Relaxed structures from a DFT study of Al on In's site at the I2 stacking fault on (0001) in InN (P63mc)

They can include metastable forms and reference structures, such as a clean host or a free molecule. Learned potentials proposed many of the starting structures, and made any amorphous part.

A guest at one site (AlIn95N96), relaxed in r2SCAN:
192
Lattice="10.6427 -6.1446 0 0 12.2892 0 -1.7738 -1.0241 22.9259" pbc="T T T"
N 0 0.001 1.928
N 5.324 -3.073 2.149
N 8.874 -3.077 2.145
N 3.54 -0.001 2.145
N 7.095 0.001 2.145
N 1.768 3.068 2.145
N 5.318 3.072 2.149
N 8.871 3.081 2.145
N 0 6.149 2.149
N 3.547 6.146 2.145
N 7.102 6.144 2.145
N 1.771 9.225 2.145
In 8.902 -5.139 2.791
In 7.102 -2.051 2.835
In 3.55 -2.049 2.838
In 1.74 1.006 2.791
In 5.314 1.021 2.835
In 8.868 1.033 2.835
In 0 4.101 2.838
In 3.54 4.094 2.835
In 7.092 4.096 2.838
In 1.774 7.177 2.835
In 5.327 7.166 2.834
In 0 10.281 2.791
N 8.883 -5.127 4.969
N 3.548 -2.048 5.005
N 7.097 -2.048 5.004
N 1.76 1.017 4.969
N 5.319 1.024 5.004
N 8.869 1.028 5.004
N 0 4.098 5.005
N 3.545 4.096 5.004
N 7.094 4.097 5.005
N 1.774 7.172 5.004
N 5.323 7.169 5.004
N 0 10.258 4.969
In 5.322 -3.071 5.699
In 8.871 -3.08 5.687
In 0 0.001 5.707
In 3.538 0.004 5.687
In 7.095 0.001 5.699
In 1.772 3.064 5.687
In 5.321 3.073 5.698
In 8.877 3.08 5.686
In 0 6.146 5.699
In 3.548 6.145 5.698
In 7.104 6.149 5.686
In 1.767 9.224 5.687
N 5.322 -3.071 7.868
N 8.869 -3.075 7.859
N 0.001 0.001 7.872
N 3.544 0.003 7.86
N 7.095 0.002 7.869
N 1.773 3.069 7.86
N 5.322 3.073 7.868
N 8.873 3.075 7.859
N 0.001 6.146 7.868
N 3.548 6.145 7.868
N 7.099 6.148 7.859
N 1.771 9.22 7.859
In 8.868 -5.119 8.569
In 3.546 -2.046 8.561
In 7.097 -2.048 8.565
In 1.775 1.026 8.571
In 5.319 1.024 8.565
In 8.87 1.027 8.564
In 0 4.096 8.561
In 3.546 4.095 8.565
In 7.097 4.099 8.559
In 1.775 7.172 8.565
In 5.324 7.169 8.564
In 0.001 10.241 8.569
N 8.869 -5.119 10.743
N 3.548 -2.048 10.739
N 7.097 -2.046 10.742
N 1.774 1.025 10.746
N 5.319 1.024 10.742
N 8.869 1.026 10.742
N 0 4.098 10.739
N 3.546 4.096 10.742
N 7.095 4.097 10.736
N 1.776 7.17 10.742
N 5.323 7.169 10.742
N 0.001 10.242 10.743
In 7.095 -4.094 11.448
In 1.776 -1.025 11.449
In 5.322 -1.024 11.449
In 7.093 2.049 11.445
In 0 2.051 11.449
In 1.773 5.122 11.449
In 5.321 5.12 11.445
In 8.868 5.121 11.446
In 0.001 8.193 11.448
In 8.87 -1.022 11.45
In 3.548 2.049 11.454
In 3.549 8.194 11.45
N 7.096 -4.094 13.624
N 1.775 -1.025 13.624
N 5.321 -1.024 13.627
N 8.869 -1.023 13.629
N 3.548 2.049 13.631
N 7.093 2.049 13.621
N -0.001 2.051 13.624
N 1.773 5.121 13.627
N 5.32 5.119 13.621
N 8.868 5.121 13.621
N 0.002 8.193 13.624
N 3.548 8.194 13.629
In 5.323 -3.072 14.331
In 8.868 -3.073 14.333
In 0.001 0.001 14.321
In 3.546 -0.001 14.332
In 7.094 0.003 14.33
In 1.771 3.073 14.332
In 5.323 3.074 14.333
In 8.868 3.071 14.321
In 0.001 6.147 14.331
In 3.549 6.143 14.33
In 7.093 6.146 14.321
In 1.773 9.218 14.333
N 5.326 -3.073 16.503
N 8.868 -3.076 16.506
N 0 0.001 16.488
N 3.544 -0.003 16.503
N 7.094 0.006 16.502
N 1.769 3.072 16.503
N 5.325 3.075 16.506
N 8.868 3.072 16.487
N 3.551 6.142 16.502
N 7.094 6.146 16.487
N 0.001 6.15 16.503
N 1.77 9.22 16.506
In 7.096 -4.105 17.205
In 1.765 -1.019 17.205
In 5.321 -1.023 17.197
In 8.868 -1.023 17.192
In -0.001 2.039 17.205
In 3.547 2.049 17.192
In 7.103 2.054 17.205
In 1.774 5.121 17.197
In 5.33 5.125 17.205
In 8.868 5.121 17.176
In -0.008 8.199 17.205
In 3.547 8.193 17.192
N 8.868 5.121 19.329
N 7.098 -4.117 19.379
N 1.753 -1.015 19.379
N 5.321 -1.023 19.369
N 8.868 -1.022 19.361
N -0.004 2.027 19.379
N 3.546 2.049 19.361
N 7.112 2.063 19.379
N 1.773 5.121 19.369
N 5.341 5.13 19.379
N -0.018 8.207 19.379
N 3.548 8.193 19.361
In 5.326 -3.077 20.057
In 8.868 -3.07 20.052
In -0.035 -0.019 20.101
In 3.539 -0.001 20.057
In 7.097 0.009 20.057
In 1.768 3.067 20.057
In 5.32 3.073 20.052
In 8.868 3.112 20.101
In 3.555 6.144 20.057
In 7.129 6.126 20.102
In -0.003 6.153 20.057
In 1.774 9.217 20.052
N 5.349 -3.093 22.226
N 8.868 -3.065 22.216
N 3.513 -0.013 22.226
N 7.1 0.037 22.226
N 1.744 3.051 22.226
N 5.315 3.07 22.216
N 3.581 6.132 22.226
N -0.006 6.182 22.226
N 1.779 9.215 22.216
N -0.186 -0.106 22.291
N 8.868 3.287 22.291
N 7.279 6.039 22.291
Al 8.868 -7.167 22.92
In 3.552 -4.098 22.91
In 7.128 -4.144 22.907
In 1.713 -1.028 22.906
In 5.321 -1.023 22.904
In 8.868 -1.017 22.91
In -0.035 2 22.907
In 3.542 2.046 22.91
In 7.12 2.104 22.907
In 1.773 5.121 22.904
In 5.38 5.117 22.907
In -0.026 8.248 22.906
